Relaxed structures: amorphous SiO2/HfO2 with an oxide layer of 75% Ce and 25% Y

Each slab has the added oxide between SiO2 below and HfO2 above. Learned potentials melted, quenched and relaxed it. DFT then relaxed only its middle, for up to 12 steps.

A slab (Ce6Hf24O111Si24Y2), relaxed in r2SCAN:
167
Lattice="10.5 0 0 0 10.5 0 0 0 29" pbc="T T F"
O 0.84 8.941 5.003
O 9.098 7.178 5.246
O 5.346 7.885 5.322
O 3.725 9.862 5.266
O 8.989 4.465 5.508
O 6.382 10.398 5.457
O 1.665 0.791 5.57
O 8.192 1.866 5.663
O 2.261 3.598 5.734
O 4.191 5.452 5.699
O 6.791 5.821 5.723
Si 2.143 9.735 5.707
Si 9.937 8.491 5.782
Si 5.168 9.394 5.89
O 8.937 9.77 5.872
Si 8.383 5.905 5.992
Si 5.375 6.476 6.121
Si 7.77 0.373 6.171
Si 1.586 2.216 6.332
Si 9.028 3.075 6.36
O 0.037 2.566 6.538
Si 2.922 4.879 6.526
O 1.899 6.135 6.765
O 2.336 8.826 7.069
O 10.449 7.977 7.237
Si 1.474 7.513 7.545
O 5.347 9.317 7.519
O 8.534 5.994 7.617
O 2.355 1.893 7.719
O 5.153 6.781 7.718
O 7.542 0.557 7.766
O 8.458 3.424 7.858
O 3.437 4.273 7.957
Si 5.214 8.133 8.633
Si 8.52 4.809 8.728
Si 2.932 2.97 8.772
O 1.706 7.157 9.097
O 6.66 7.953 9.316
Si 7.532 0.738 9.378
O 4.13 2.264 9.604
O 7.173 5.196 9.571
O 6.016 0.483 9.835
O 9.71 4.796 9.827
O 4.184 8.296 9.833
O 1.855 3.423 9.917
O 8.483 10.1 10.028
O 8.093 2.091 10.124
Si 7.088 6.707 10.228
O 0.219 8.915 10.212
Si 1.199 7.698 10.514
O 8.643 7.086 10.553
Si 4.864 1.274 10.67
Si 9.699 9.841 11.014
O 3.854 0.042 11.1
Si 9.574 5.868 11.063
Si 3.835 8.947 11.281
O 0.011 0.721 11.415
O 0.509 6.524 11.392
Si 1.852 3.442 11.549
O 6.168 6.604 11.525
O 2.34 8.267 11.486
O 5.509 2.024 11.923
Ce 8.901 2.652 12.015
O 2.162 1.942 12.127
O 0.349 3.807 12.099
O 2.894 4.467 12.206
O 8.79 5.277 12.35
O 9.264 9.27 12.464
Si 1.078 0.908 12.736
O 4.375 8.47 12.733
O 7.814 0.881 13.377
O 1.69 10.084 13.401
O 6.952 8.771 13.483
O 5.541 4.7 13.6
Ce 6.401 6.716 13.601
Si 8.165 9.799 13.563
O 0.044 1.688 13.709
Y 6.009 2.485 13.923
O 8.307 3.307 13.969
Ce 2.57 8.152 14.046
Hf 3.51 4.771 14.055
O 1.699 6.187 14.061
Ce 10.11 5.17 14.206
O 3.906 2.771 14.425
O 4.319 6.62 14.718
O 8.809 6.664 14.934
O 8.829 9.781 15.069
Y 9.305 1.68 15.399
O 10.189 3.872 15.896
O 2.61 4.294 15.91
O 5.475 1.207 15.979
O 6.691 7.667 16.06
O 0.343 7.991 16.29
Hf 8.729 8.196 16.336
O 2.989 8.267 16.28
Hf 3.986 2.81 16.41
O 5.631 3.904 16.384
O 0.261 0.781 16.619
Ce 4.969 6.947 16.93
Si 1.655 7.994 17.219
Ce 0.97 4.368 17.623
O 7.691 9.854 17.605
Hf 6.161 0.697 17.742
O 2.417 2.38 17.887
O 7.516 2.38 17.948
O 4.192 5.15 17.95
O 1.941 6.546 17.953
O 6.888 5.865 18.146
O 1.751 9.311 18.258
Hf 0.927 0.858 18.37
O 4.909 2.274 18.398
Hf 6.064 4.058 18.424
O 9.079 7.826 18.365
O 9.929 5.285 18.644
O 4.761 10.115 18.588
O 10.424 2.632 18.799
O 4.445 7.573 19.067
O 9.825 0.307 19.51
Hf 8.348 6.106 19.453
Hf 8.366 9.404 19.49
Hf 8.659 2.237 19.601
Hf 3.331 5.975 19.648
Hf 3.328 9.265 19.635
Hf 3.432 2.67 19.721
O 7.279 0.666 20.027
O 7.616 4.09 20
O 2.119 4.22 19.979
O 2.421 0.736 20.05
O 4.764 4.208 20.085
O 7.375 7.764 20.207
O 2.214 7.628 20.255
O 3.342 2.423 21.765
O 8.591 2.434 21.756
O 3.344 5.929 21.763
O 8.594 5.92 21.756
O 3.341 9.425 21.764
O 8.589 9.422 21.755
O 6.068 5.926 21.949
O 0.817 2.428 21.95
O 6.065 2.427 21.951
O 0.82 5.928 21.955
O 0.815 9.427 21.95
O 6.063 9.427 21.951
Hf 1.934 0.677 22.246
Hf 7.18 0.677 22.239
Hf 1.937 4.177 22.247
Hf 7.188 4.177 22.241
Hf 1.936 7.678 22.248
Hf 7.183 7.677 22.238
Hf 4.602 2.425 23.346
Hf 9.849 2.426 23.34
Hf 4.604 5.925 23.344
Hf 9.849 5.924 23.342
Hf 4.599 9.425 23.347
Hf 9.847 9.425 23.339
O 3.308 0.675 23.718
O 8.557 0.678 23.704
O 3.313 4.178 23.716
O 8.56 4.179 23.717
O 3.311 7.678 23.72
O 8.559 7.674 23.708
O 0.497 0.676 23.768
O 5.75 0.676 23.771
O 0.502 4.175 23.77
O 5.755 4.176 23.769
O 0.499 7.678 23.772
O 5.753 7.675 23.768

A slab (Ce6Hf24O111Si24Y2), relaxed in r2SCAN:
167
Lattice="10.5 0 0 0 10.5 0 0 0 29" pbc="T T F"
O 9.739 0.756 5.093
O 1.187 9.284 5.223
O 9.006 8.667 5.421
O 8.738 3.546 5.52
O 8.251 6.157 5.505
Si 10.173 9.781 5.679
O 3.973 8.956 5.822
O 6.047 0.08 5.938
O 2.245 6.961 5.88
Si 9.345 2.083 6.004
O 5.645 2.652 6.03
O 3.972 4.904 6.029
O 6.487 8.022 6.091
Si 2.411 8.58 6.095
Si 8.047 7.609 6.218
Si 8.325 4.835 6.442
O 3.032 2.526 6.548
Si 5.438 9.182 6.498
Si 6.451 1.424 6.742
O 0.265 2.458 6.67
Si 4.377 3.445 6.661
Si 2.793 5.747 6.808
O 8.058 1.578 6.864
Si 1.647 2.975 7.302
O 1.712 4.614 7.28
O 6.914 4.845 7.289
O 10.213 9.863 7.3
O 9.506 5.06 7.554
O 2.159 9.079 7.631
O 8.411 7.379 7.827
O 3.34 6.514 8.121
O 5.422 9.258 8.141
O 4.755 3.789 8.222
O 0.404 7.352 8.224
Si 0.667 8.96 8.244
O 5.941 1.275 8.275
Si 9.608 6.411 8.453
O 1.731 2.239 8.732
Si 6.05 4.673 8.67
Si 5.768 10.451 9.219
O 5.522 6.034 9.38
Si 4.052 6.703 9.534
O 0.224 9.448 9.692
O 7.043 4.008 9.758
O 9.588 5.93 9.984
O 4.033 8.216 10.04
O 7.216 10.228 9.982
Si 1.518 2.578 10.293
O 0.1 3.387 10.33
O 4.672 0.162 10.383
O 3.106 6.054 10.667
O 2.624 3.596 10.92
Si 10.041 4.75 10.986
Si 7.809 0.416 11.337
O 1.637 1.32 11.322
O 7.483 2.014 11.349
Si 7.332 3.635 11.301
Si 10.3 9.341 11.259
O 9.42 0.229 11.447
Si 2.483 5.011 11.672
Ce 3.623 9.289 11.743
O 8.717 4.359 11.824
O 0.828 5.38 11.855
O 1.234 8.866 11.864
O 9.333 8.277 12.057
O 6.133 3.91 12.329
O 5.438 7.657 12.595
O 6.985 10.385 12.645
O 3.832 1.089 12.815
Si 2.235 1.447 12.875
O 3.183 5.211 13.112
Y 0.46 7.29 13.392
Ce 5.794 2.063 13.456
O 2.84 7.972 13.513
Y 7.346 8.393 13.543
O 1.663 0.135 13.637
O 1.848 2.82 13.579
O 8.832 6.729 14.044
Hf 4.332 6.981 14.108
O 7.738 2.319 14.262
O 0.564 5.255 14.8
O 4.514 3.264 14.943
Hf 2.34 4.297 14.877
O 5.387 8.476 15.056
Si 1.461 10.193 15.186
O 0.465 8.832 15.279
O 8.442 9.713 15.38
Ce 8.766 5.227 15.481
O 3.203 6.045 15.617
O 0.408 0.823 15.696
O 5.938 0.973 15.711
Hf 8.06 1.338 15.931
O 6.801 6.167 15.931
O 2.873 9.874 15.878
Si 9.571 8.906 16.27
O 9.392 2.86 16.477
O 2.348 3.189 16.575
O 9.397 7.296 16.584
Hf 4.856 9.666 16.577
Hf 5.035 2.645 16.75
O 6.925 3.193 16.737
Hf 0.743 2.165 17.141
O 4.339 0.903 17.668
Ce 2.712 6.655 17.726
O 4.295 8.046 17.733
O 6.574 9.186 17.695
O 4.539 5.227 17.787
O 9.656 9.546 17.752
O 8.44 5.288 17.867
Ce 6.452 6.81 17.924
O 0.951 5.384 17.958
O 1.395 0.662 18.119
O 7.979 1.174 18.06
Hf 9.829 6.771 18.618
Ce 8.115 3.26 18.676
O 1.045 7.942 18.82
O 10.38 2.897 18.909
O 5.562 2.855 18.953
O 8.208 7.806 19.203
Hf 7.88 9.881 19.224
Hf 0.931 9.87 19.466
Hf 4.335 1.22 19.608
O 2.992 2.944 19.617
Hf 4.529 4.462 19.637
Hf 1.175 4.205 19.686
O 6.187 5.575 19.921
O 6.194 0.326 20.039
O 2.779 5.571 19.972
O 2.782 0.088 20.135
O 9.671 0.081 20.093
O 10.006 5.437 20.1
O 0.992 4.187 21.728
O 4.517 4.188 21.731
O 8.005 4.185 21.734
O 1.007 9.438 21.726
O 4.527 9.439 21.724
O 8.017 9.436 21.729
O 1.008 1.465 21.919
O 4.512 1.467 21.917
O 8.011 1.467 21.926
O 1.009 6.713 21.926
O 4.515 6.714 21.927
O 8.011 6.716 21.932
Hf 2.761 0.356 22.204
Hf 6.263 0.352 22.208
Hf 9.759 0.351 22.21
Hf 2.76 5.607 22.211
Hf 6.263 5.601 22.22
Hf 9.757 5.601 22.217
Hf 1.004 2.938 23.311
Hf 4.509 2.937 23.312
Hf 8.007 2.938 23.319
Hf 1.013 8.19 23.312
Hf 4.518 8.192 23.312
Hf 8.015 8.192 23.319
O 2.758 1.797 23.729
O 6.254 1.792 23.735
O 9.759 1.792 23.737
O 2.751 4.237 23.678
O 6.256 4.235 23.697
O 9.75 4.235 23.695
O 6.262 7.046 23.743
O 9.766 7.045 23.741
O 2.764 7.05 23.735
O 2.768 9.49 23.675
O 6.268 9.489 23.687
O 9.764 9.488 23.689

A slab (Ce6Hf24O111Si24Y2), relaxed in r2SCAN:
167
Lattice="10.5 0 0 0 10.5 0 0 0 29" pbc="T T F"
O 8.508 2.124 5.128
O 8 7.351 5.139
O 0.157 7.94 5.096
O 2.84 7.321 5.178
O 0.565 1.267 5.282
O 5.411 6.386 5.343
O 2.162 9.77 5.292
O 5.884 2.443 5.367
O 3.276 1.653 5.499
O 7.429 4.682 5.496
O 9.048 9.944 5.494
Si 1.643 8.293 5.675
Si 9.2 8.319 5.745
Si 9.534 1 5.761
Si 7.337 3.072 5.801
Si 6.974 6.236 5.814
Si 1.981 0.748 5.908
Si 3.934 6.487 6.037
Si 4.66 1.943 6.317
O 3.195 5.057 6.262
O 4.979 0.571 7.133
O 9.196 7.953 7.348
O 1.437 8.235 7.272
O 9.583 1.3 7.364
O 7.467 2.858 7.41
O 4.41 3.12 7.407
O 7.012 6.582 7.416
O 4.149 7.168 7.479
O 1.915 0.639 7.553
Si 3.121 4.091 7.55
O 1.792 3.168 7.682
O 7.395 0.229 7.98
Si 8.22 1.629 8.168
Si 5.835 0.018 8.386
Si 8.152 7.243 8.376
Si 1.863 1.843 8.645
O 5.526 9 8.716
Si 4.298 8.002 8.85
Si 1.598 8.13 8.85
O 8.974 5.928 8.883
O 3.498 4.668 9.03
O 2.99 8.904 9.175
O 1.824 6.575 9.289
O 5.67 1.211 9.518
O 0.521 1.682 9.537
O 7.728 8.104 9.62
O 8.465 2.125 9.689
O 2.984 1.71 9.799
O 0.427 8.645 9.814
Si 3.073 5.859 10.044
O 4.359 6.905 10.051
O 10.29 4.029 10.21
Si 9.293 5.282 10.318
Si 9.93 2.445 10.449
Ce 5.846 3.022 10.673
O 7.915 4.724 10.995
O 9.97 6.49 11.201
Si 7.667 8.556 11.175
O 6.706 9.816 11.206
Si 10.453 8.063 11.263
Si 3.091 1.335 11.414
O 4.216 0.111 11.485
O 2.732 5.373 11.512
O 9.164 8.979 11.611
O 9.842 2.043 11.97
O 3.741 2.689 12.032
Si 5.731 0.193 12.121
O 5.576 4.554 12.109
O 7.106 7.362 12.065
O 6.33 1.692 12.196
O 1.914 0.637 12.259
O 0.984 8.116 12.483
Hf 7.348 5.591 12.789
Ce 3.634 4.794 13.36
Ce 3.027 9.015 13.47
O 5.436 10.016 13.546
Y 0.07 0.795 13.562
O 9.039 5.506 13.714
O 2.941 6.931 13.848
Y 0.388 6.445 14.117
O 8.942 10.071 14.222
O 6.008 5.782 14.316
O 1.84 4.339 14.421
O 1.474 9.835 14.653
O 7.135 8.202 14.939
Si 8.605 8.986 15.344
O 0.944 1.823 15.514
Si 6.329 6.847 15.498
O 3.828 9.635 15.482
O 9.861 7.951 15.566
Ce 5.858 0.04 15.679
O 7.228 1.67 15.655
O 3.887 1.624 16.147
O 4.87 7.145 16.147
Hf 2.328 0.358 16.242
O 0.724 5.738 16.242
Hf 1.03 3.691 16.303
O 7.344 6.343 16.641
O 8.036 9.817 16.656
Ce 8.224 1.636 17.481
O 9.801 3.539 17.495
Ce 0.694 7.354 17.614
O 2.476 3.684 17.66
O 2.488 8.995 17.657
O 5.847 0.928 17.79
O 5.745 3.543 17.831
Hf 4.197 7.648 17.935
O 5.9 8.849 17.906
O 9.993 0.536 18.125
Hf 4.215 2.231 18.099
O 2.298 1.046 18.165
Hf 7.385 7.352 18.341
O 9.317 8.064 18.307
O 2.744 6.383 18.468
O 5.522 6.422 18.897
O 0.409 5.784 19.139
O 7.957 5.703 19.278
Hf 9.5 4.34 19.374
Hf 6.127 4.573 19.415
Hf 2.251 4.691 19.437
Hf 9.354 9.761 19.446
O 7.77 0.595 19.453
Hf 2.561 10.072 19.484
Hf 5.956 10.193 19.456
O 4.257 0.858 19.716
O 4.128 8.758 19.842
O 7.756 3.304 19.89
O 4.113 3.697 19.852
O 0.782 9.024 19.887
O 0.738 3.396 19.989
O 7.53 8.662 19.987
O 2.444 4.649 21.586
O 9.443 4.65 21.581
O 5.941 4.656 21.583
O 2.445 9.898 21.585
O 5.942 9.905 21.581
O 9.44 9.901 21.582
O 2.442 2.12 21.777
O 5.942 2.128 21.776
O 9.443 2.123 21.777
O 2.442 7.37 21.779
O 5.942 7.378 21.782
O 9.443 7.373 21.772
Hf 0.693 3.237 22.067
Hf 4.191 3.241 22.067
Hf 7.693 3.241 22.064
Hf 0.693 8.486 22.064
Hf 4.191 8.489 22.069
Hf 7.693 8.492 22.065
Hf 2.442 0.651 23.169
Hf 5.942 0.655 23.166
Hf 9.441 0.652 23.167
Hf 2.442 5.901 23.17
Hf 5.941 5.904 23.17
Hf 9.442 5.903 23.164
O 0.692 4.607 23.538
O 4.193 4.608 23.542
O 7.692 4.609 23.538
O 0.691 9.857 23.536
O 4.193 9.858 23.542
O 7.692 9.859 23.54
O 0.692 1.798 23.596
O 4.191 1.8 23.593
O 7.691 1.802 23.59
O 0.689 7.049 23.593
O 4.19 7.05 23.597
O 7.695 7.051 23.592

A slab (Ce6Hf24O111Si24Y2), relaxed in r2SCAN:
167
Lattice="10.5 0 0 0 10.5 0 0 0 30" pbc="T T F"
O 2.934 7.616 5.358
O 2.021 5.082 5.512
O 2.283 10.496 5.726
O 10.009 3.853 5.877
O 4.697 5.555 5.916
Si 3.159 6.142 6.042
O 1.854 2.555 6.132
O 7.084 4.106 6.133
Si 2.674 8.983 6.24
Si 1.091 3.98 6.31
O 6.705 0.15 6.491
Si 2.622 1.268 6.71
O 4.266 1.364 6.698
Si 8.585 3.684 6.723
O 9.384 10.019 6.687
Si 6.032 5.204 6.806
O 4.204 9.258 6.817
Si 5.177 0.056 7.097
O 8.49 2.088 7.067
O 6.965 6.523 7.06
O 1.292 8.655 7.072
Si 8.154 0.487 7.218
O 9.471 7.399 7.29
Si 10.236 8.835 7.483
O 2.877 6.383 7.629
O 1.141 4.42 7.876
O 8.774 4.814 7.904
Si 8.352 6.4 7.922
O 2.164 1.002 8.27
O 5.543 4.683 8.28
Si 2.068 5.465 8.693
O 5.476 10.496 8.66
O 8.065 0.122 8.796
O 10.206 9.215 9.063
O 10.275 1.21 9.539
O 7.994 6.761 9.461
Si 1.368 1.499 9.607
O 3.302 4.82 9.564
Si 4.893 4.713 9.733
Si 9.362 10.403 9.729
O 1.264 6.269 9.904
O 1.467 3.015 10.075
Si 5.611 9.951 10.152
O 5.248 3.265 10.386
O 6.413 8.581 10.426
O 5.59 5.981 10.477
Si 6.863 6.995 10.612
O 4.113 9.715 10.724
O 1.912 0.604 10.839
O 6.265 0.716 10.978
O 9.003 9.941 11.241
Si 5.551 2.115 11.459
O 9.06 2.936 11.544
Si 1.147 6.87 11.476
O 0.675 8.444 11.468
Si 3.23 0.184 11.645
Ce 0.574 3.724 11.892
O 4.122 1.548 12.036
O 7.488 6.864 12.079
O 10.447 5.944 12.167
Si 10.063 9.247 12.3
O 2.423 6.844 12.433
O 6.486 2.76 12.593
Si 8.097 2.899 12.832
O 2.356 3.573 12.887
O 2.8 10.179 13.086
O 0.073 10.484 13.2
O 9.308 8.245 13.294
O 5.101 8.587 13.294
Ce 6.982 8.93 13.488
O 8.378 4.282 13.637
O 8.423 1.52 13.674
Hf 8.816 6.246 13.697
O 0.291 2.475 13.909
Y 3.05 8.222 14.007
Si 9.918 1.101 14.182
Ce 2.806 1.975 14.246
O 7.296 7.076 14.768
O 8.077 9.92 15.115
O 4.281 2.981 15.29
O 10.079 5.896 15.28
O 5.722 0.071 15.65
O 2.949 0.067 15.743
O 10.373 0.748 15.699
O 1.566 8.347 15.726
O 8.62 2.841 16.049
O 4.387 8.312 16.01
O 1.842 2.631 16.087
Ce 10.394 3.692 16.104
Si 4.345 9.922 16.269
Si 7.185 10.202 16.417
Ce 6.513 3.185 16.695
O 4.956 5.019 16.826
O 1.719 5.114 16.753
Hf 0.643 6.877 16.794
Hf 0.859 9.979 16.838
Ce 6.211 6.773 16.867
Hf 3.268 3.779 17
O 7.685 5.163 17.054
O 10.012 8.582 17.089
O 7.105 8.834 17.296
O 7.49 0.917 17.433
O 4.736 2.469 17.831
O 4.401 10.212 17.848
O 1.905 7.359 18.402
O 10.025 6.354 18.5
O 10.008 3.355 18.592
O 9.89 0.107 18.665
O 2.414 2.988 18.695
O 7.358 3.23 18.652
O 1.942 10.253 18.652
O 4.912 7.353 18.751
Y 8.748 8.476 18.894
Hf 3.41 8.636 18.923
Hf 8.633 1.67 19.042
Hf 3.738 1.3 19.147
Hf 8.538 4.927 19.105
O 7.412 6.648 19.149
Hf 1.01 3.414 20.189
Hf 1.019 6.716 20.219
O 4.279 10.016 20.227
O 0.014 8.515 20.277
O 7.061 8.993 20.445
Hf 0.587 10.468 20.435
O 2.234 5.047 20.481
Hf 5.97 7.254 20.477
O 7.629 1.011 20.57
O 2.139 1.536 20.6
O 10.085 1.766 20.722
O 4.931 1.892 20.672
O 10.081 5.066 20.684
O 2.817 7.968 20.7
O 7.578 4.385 20.852
Hf 5.924 0.03 21.475
O 4.986 5.628 21.532
Hf 5.889 3.549 21.731
O 7.372 6.827 21.968
O 5.306 8.325 22.179
O 1.779 10.134 22.178
O 1.414 3.489 22.303
O 1.633 6.749 22.318
O 9.79 10.109 22.301
Hf 2.99 1.497 22.44
Hf 8.596 1.355 22.592
O 4.038 3.316 22.592
Hf 2.933 5.11 22.617
Hf 8.629 5.177 22.557
O 9.675 6.968 22.555
Hf 3.221 8.534 22.626
O 6.688 2.077 22.683
O 9.284 3.273 22.797
O 4.217 10.458 22.864
Hf 8.292 8.477 22.963
O 7.289 10.271 22.96
O 6.72 4.69 23.337
Hf 5.846 6.554 23.416
O 3.851 6.701 23.678
Hf 0.597 10.207 23.89
Hf 0.421 3.322 23.997
Hf 0.536 6.86 24.016
O 1.809 1.539 24.103
O 9.805 1.357 24.284
O 1.802 4.965 24.326
O 9.825 5.148 24.337
O 1.89 8.585 24.256
O 7.122 7.681 24.368
O 9.863 8.617 24.441

A slab (Ce6Hf24O111Si24Y2), relaxed in r2SCAN:
167
Lattice="10.5 0 0 0 10.5 0 0 0 30" pbc="T T F"
O 0.076 7.246 5.397
O 2.615 6.814 5.573
O 7.717 6.801 5.926
O 3.907 4.44 5.978
O 1.752 9.341 6.039
O 5.443 2.107 6.064
O 6.523 4.466 6.115
Si 1.427 7.761 6.149
O 3.986 0.092 6.223
O 5.176 6.732 6.215
Si 9.23 7.217 6.326
Si 3.738 6.014 6.406
O 6.92 10.473 6.409
Si 5.208 3.607 6.541
O 9.103 8.836 6.512
Si 5.449 0.635 6.743
Si 6.545 5.991 6.682
Si 2.524 10.424 6.971
O 1.488 1.186 7.197
Si 8.323 10.082 7.18
O 9.348 0.839 7.382
O 10.342 3.313 7.411
O 9.539 5.99 7.37
O 1.266 7.563 7.765
Si 0.108 1.765 7.891
O 3.376 6.123 7.991
O 5.057 3.62 8.157
Si 10.142 4.735 8.191
O 6.45 5.825 8.333
O 5.37 0.556 8.363
O 2.964 9.984 8.489
O 7.96 9.428 8.606
O 1.083 5.178 8.802
Si 2.001 6.512 8.762
Si 5.653 4.68 9.22
Si 4.172 0.146 9.368
O 0.424 1.506 9.512
O 9.326 4.347 9.525
O 7.68 1.232 9.997
O 3.63 1.589 9.958
O 6.708 3.753 10.072
O 2.334 7.347 10.085
Si 8.073 10.148 10.051
O 4.426 5.001 10.216
O 4.258 9.434 10.44
O 9.613 9.967 10.486
Ce 2.856 3.514 10.622
Si 0.417 0.369 10.789
Si 7.253 2.501 10.919
Si 2.839 8.695 10.919
O 1.671 9.832 10.876
Si 9.677 4.188 11.119
O 7.133 9.371 11.098
O 0.734 3.827 11.385
O 8.643 2.998 11.69
O 9.227 5.563 11.814
O 6.605 6.55 11.882
O 6.191 1.93 12.021
O 0.258 1.087 12.224
O 3.268 8.079 12.336
O 2.889 5.21 12.396
O 3.643 2.684 12.485
Si 7.489 9.038 12.637
Si 8.042 6.309 12.651
O 8.598 7.855 12.824
Si 5.194 2.776 13.017
O 5.837 4.262 13.011
Ce 4.741 6.685 12.957
O 8.1 10.375 13.364
O 6.246 8.661 13.623
Ce 9.455 1.577 13.93
Ce 2.289 4.086 13.982
O 7.8 5.561 14.041
O 0.377 3.109 14.517
O 5.154 2.495 14.603
O 4.295 5.152 14.748
Hf 6.462 4.364 15.05
O 4.041 7.792 15.087
O 8.022 3.043 15.405
O 3.573 0.004 15.623
O 1.785 5.384 15.591
Ce 7.231 9.543 15.552
O 9.002 0.423 15.746
O 6.429 6.219 16.128
Si 3.864 9.046 16.134
O 6.487 0.791 16.174
Y 0.037 4.163 16.538
Ce 3.673 6.11 16.518
Y 4.436 1.713 16.673
O 9.04 5.632 16.748
O 5.557 3.782 16.93
O 2.442 3.025 16.985
O 5.322 9.025 16.99
Hf 8.119 1.903 17.129
Si 7.724 6.45 17.098
O 8.113 8.075 17.218
O 2.789 8.371 17.203
O 9.943 2.357 17.477
O 7.157 5.81 18.54
O 3.637 0.164 18.634
O 7.799 0.212 18.555
Si 2.244 3.349 18.558
O 1.181 4.633 18.595
O 4.26 5.721 18.557
O 5.601 1.322 18.696
O 7.503 3.046 18.741
O 0.414 9.972 18.791
Hf 5.771 4.103 18.945
Hf 5.682 9.675 18.934
Hf 9.035 9.11 19.006
O 3.811 3.286 19.129
Hf 2.311 9.204 19.075
O 1.774 2.204 19.621
O 9.588 7.275 19.602
O 4.278 8.374 19.718
O 1.9 7.37 19.843
O 7.164 8.382 19.763
Hf 4.067 1.482 20.234
Hf 0.538 5.865 20.206
Hf 0.281 1.019 20.321
Hf 7.341 1.615 20.271
Hf 3.819 6.517 20.326
Hf 7.698 6.511 20.339
O 9.26 2.172 20.483
O 5.73 2.799 20.685
O 5.771 5.523 20.682
O 5.696 0.088 20.791
O 9.213 5.149 20.805
O 9.256 10.08 20.78
O 2.234 10.407 20.795
O 2.337 5.116 20.854
O 0.493 1.098 22.433
O 3.984 1.098 22.432
O 7.49 1.093 22.43
O 0.496 6.346 22.413
O 3.979 6.346 22.415
O 7.49 6.34 22.411
O 0.492 3.816 22.625
O 3.991 3.817 22.625
O 7.491 3.811 22.616
O 0.494 9.07 22.615
O 3.99 9.07 22.615
O 7.492 9.066 22.609
Hf 2.241 4.933 22.904
Hf 5.742 4.928 22.899
Hf 9.242 4.927 22.899
Hf 2.242 10.189 22.913
Hf 5.742 10.184 22.907
Hf 9.243 10.183 22.908
Hf 0.491 2.346 24.02
Hf 3.991 2.347 24.019
Hf 7.491 2.344 24.016
Hf 0.493 7.593 24
Hf 3.99 7.595 24.001
Hf 7.492 7.592 23.995
O 5.742 1.048 24.385
O 9.241 1.046 24.388
O 2.24 1.051 24.395
O 2.241 3.496 24.438
O 5.745 3.493 24.438
O 9.238 3.491 24.437
O 2.24 6.301 24.378
O 5.74 6.299 24.366
O 9.243 6.296 24.367
O 2.242 8.743 24.432
O 5.744 8.739 24.427
O 9.24 8.737 24.425
